Relaxed structures from a DFT study of RuO4 adsorbed on Si(100)-(2×1), with one OH and one H on each dimer, and every OH on the same side of the row

They can include metastable forms and reference structures, such as a clean host or a free molecule. Learned potentials proposed many of the starting structures, and made any amorphous part.

A slab (H24O8RuSi56), relaxed in r2SCAN+rVV10 with the first 32 atoms held:
89
Lattice="10.8715 0 0 0 10.8715 0 0 0 28" pbc="T T F"
H 0.806 0.806 5.006
H 6.239 0.804 5
H 1.912 1.912 5.006
H 7.35 1.914 5
H 3.524 3.524 5.006
H 8.957 3.522 5
H 4.63 4.63 5.006
H 10.068 4.632 5
H 0.804 6.239 5
H 6.242 6.242 5.006
H 7.348 7.348 5.006
H 1.914 7.35 5
H 3.522 8.957 5
H 8.959 8.959 5.006
H 4.632 10.068 5
H 10.066 10.066 5.006
Si 0 0 5.928
Si 5.436 0 5.928
Si 2.718 2.718 5.928
Si 8.154 2.718 5.928
Si 0 5.436 5.928
Si 5.436 5.436 5.928
Si 2.718 8.154 5.928
Si 8.154 8.154 5.928
Si 4.077 1.359 7.287
Si 9.513 1.359 7.287
Si 1.359 4.077 7.287
Si 6.795 4.077 7.287
Si 4.077 6.795 7.287
Si 9.513 6.795 7.287
Si 1.359 9.513 7.287
Si 6.795 9.513 7.287
Si 8.134 0.03 8.643
Si 5.462 2.7 8.644
Si 10.832 2.75 8.641
Si 2.703 5.462 8.648
Si 0.026 8.135 8.646
Si 5.423 8.153 8.636
Si 2.734 10.849 8.639
Si 8.17 5.413 8.653
Si 1.328 1.353 9.903
Si 4.095 4.089 9.928
Si 6.784 6.777 9.948
Si 9.515 9.521 9.918
Si 4.068 9.477 10.044
Si 6.801 1.37 10.082
Si 9.503 4.08 10.1
Si 1.368 6.799 10.085
Si 2.705 2.716 11.184
Si 8.176 8.143 11.226
Si 10.866 0.004 11.258
Si 5.432 5.425 11.309
Si 5.457 10.805 11.404
Si 8.148 2.721 11.521
Si 0.017 5.439 11.481
Si 2.725 8.158 11.494
Si 3.937 1.296 12.559
Si 1.457 3.99 12.702
Si 9.491 6.905 12.719
Si 6.889 9.434 12.697
Si 1.301 9.605 12.738
Si 9.59 1.298 12.763
Si 6.78 4.2 12.804
Si 4.147 6.748 12.784
H 4.867 2.331 13.156
Si 2.231 0.515 13.965
Si 0.52 2.235 13.967
Si 3.156 4.973 14.003
Si 7.729 6.012 13.965
Si 5.966 7.684 13.976
Si 10.382 8.693 13.955
Si 8.635 10.381 13.972
Si 5.143 3.685 14.448
H 2.672 0.132 15.335
O 5.146 2.229 15.341
H 8.153 5.651 15.347
H 10.748 8.299 15.347
O 0.035 2.681 15.486
O 2.458 5.336 15.472
O 5.479 8.153 15.489
O 8.065 10.7 15.494
H 8.281 0.667 15.921
H 0.563 3.356 15.925
O 5.704 4.451 15.879
H 6.033 8.809 15.926
H 3.03 5.761 16.12
Ru 5.908 2.896 16.934
O 7.516 2.401 16.99
O 4.791 2.88 18.177

A slab (H24O8RuSi56), relaxed in r2SCAN+rVV10 with the first 32 atoms held:
89
Lattice="10.8715 0 0 0 10.8715 0 0 0 28" pbc="T T F"
H 0.806 0.806 5.006
H 6.239 0.804 5
H 1.912 1.912 5.006
H 7.35 1.914 5
H 3.524 3.524 5.006
H 8.957 3.522 5
H 4.63 4.63 5.006
H 10.068 4.632 5
H 0.804 6.239 5
H 6.242 6.242 5.006
H 7.348 7.348 5.006
H 1.914 7.35 5
H 3.522 8.957 5
H 8.959 8.959 5.006
H 4.632 10.068 5
H 10.066 10.066 5.006
Si 0 0 5.928
Si 5.436 0 5.928
Si 2.718 2.718 5.928
Si 8.154 2.718 5.928
Si 0 5.436 5.928
Si 5.436 5.436 5.928
Si 2.718 8.154 5.928
Si 8.154 8.154 5.928
Si 4.077 1.359 7.287
Si 9.513 1.359 7.287
Si 1.359 4.077 7.287
Si 6.795 4.077 7.287
Si 4.077 6.795 7.287
Si 9.513 6.795 7.287
Si 1.359 9.513 7.287
Si 6.795 9.513 7.287
Si 2.695 0.005 8.62
Si 8.144 0.018 8.633
Si 5.459 2.702 8.641
Si 8.16 5.42 8.639
Si 0.05 8.126 8.626
Si 10.852 2.738 8.653
Si 2.707 5.453 8.668
Si 5.407 8.171 8.668
Si 9.551 9.511 9.88
Si 1.35 1.362 9.963
Si 4.097 4.065 9.958
Si 6.792 6.772 9.965
Si 3.974 9.521 10.029
Si 6.797 1.351 10.052
Si 9.508 4.09 10.06
Si 1.373 6.816 10.1
Si 8.306 8.076 11.181
Si 2.748 2.694 11.284
Si 5.437 5.4 11.328
Si 5.554 10.658 11.302
Si 10.86 10.841 11.267
Si 8.146 2.726 11.472
Si 0.011 5.438 11.461
Si 2.7 8.197 11.54
Si 6.95 9.338 12.505
O 5.008 0.57 12.725
Si 9.71 1.447 12.653
Si 1.505 4.105 12.686
Si 9.51 6.856 12.741
Si 6.866 4.205 12.789
Si 4.196 6.797 12.764
Si 1.21 9.593 12.829
Si 3.711 1.568 13.099
Ru 7.082 0.524 13.461
Si 6.018 7.72 13.932
O 9.068 0.658 13.989
Si 0.504 2.436 13.957
O 6.1 3.316 13.969
Si 3.107 5.159 14.028
Si 7.726 6.009 13.97
Si 1.955 0.527 14.144
Si 10.438 8.496 14.12
Si 4.513 3.277 14.461
Si 9.012 10.213 15.038
O 7.398 10.303 15.207
H 8.131 5.599 15.348
H 0.22 7.852 15.297
O 10.739 2.919 15.415
O 2.297 5.664 15.396
O 5.576 8.303 15.407
H 2.282 0.185 15.557
H 6.137 9.084 15.61
H 0.247 3.725 15.781
H 4.499 2.952 15.915
H 2.742 6.314 15.949
O 9.876 10.557 16.376
H 9.697 0.527 16.81
